Relaxed crystal structures

Ba4SnS4F4 (I-42m), relaxed in r2SCAN:
{"group": "I-42m", "cell": {"a": 6.111, "c": 17.556}, "sites": [["Sn", "2a", 0, 0, 0], ["S", "8i", 0.2228, 0.2228, 0.0822], ["Ba", "8i", 0.2558, 0.2558, -0.163], ["F", "4d", 0, 0.5, 0.25], ["F", "4e", 0, 0, 0.2521]]}

BaSnF5 (I4/mmm), relaxed in r2SCAN:
{"group": "I4/mmm", "cell": {"a": 6.134, "c": 14.206}, "sites": [["Ba", "4d", 0, 0.5, 0.25], ["Sn", "4e", 0, 0, 0.0984], ["F", "4e", 0, 0, 0.2426], ["F", "16m", 0.2284, 0.2284, 0.1279]]}

SnS8F2 (P1), relaxed in r2SCAN:
{"group": "P1", "cell": {"a": 7.629, "b": 8.884, "c": 4.305, "alpha": 78.84, "beta": 104.75, "gamma": 87.71}, "sites": [["Sn", "1a", -0.09, -0.03, 0.5], ["F", "1a", 0.1297, 0.0811, 0.5523], ["F", "1a", -0.1126, 0.0392, -0.0351], ["S", "1a", 0.734, 0.628, 0.1588], ["S", "1a", 0.5179, 0.7476, -0.2102], ["S", "1a", 0.282, 0.7011, -0.0774], ["S", "1a", 0.1704, 0.5255, -0.29], ["S", "1a", 0.2247, 0.3229, 0.0557], ["S", "1a", 0.4419, 0.1993, -0.0026], ["S", "1a", 0.6679, 0.2582, 0.318], ["S", "1a", 0.7962, 0.4187, 0.0588]]}

Sn3SF4 (R3), relaxed in r2SCAN:
{"group": "R3", "cell": {"a": 6.574, "c": 12.808}, "sites": [["Sn", "9b", 0.3161, 0.3386, 0], ["S", "3a", 0, 0, 0.1192], ["F", "9b", 0.2799, 0.0693, -0.0933], ["F", "3a", 0, 0, -0.3008]]}

Ba4SnS4F4 (I-42m), relaxed in PBEsol:
{"group": "I-42m", "cell": {"a": 6.021, "c": 17.487}, "sites": [["Sn", "2a", 0, 0, 0], ["S", "8i", 0.225, 0.225, 0.0833], ["Ba", "8i", 0.2551, 0.2551, -0.163], ["F", "4d", 0, 0.5, 0.25], ["F", "4e", 0, 0, 0.2521]]}
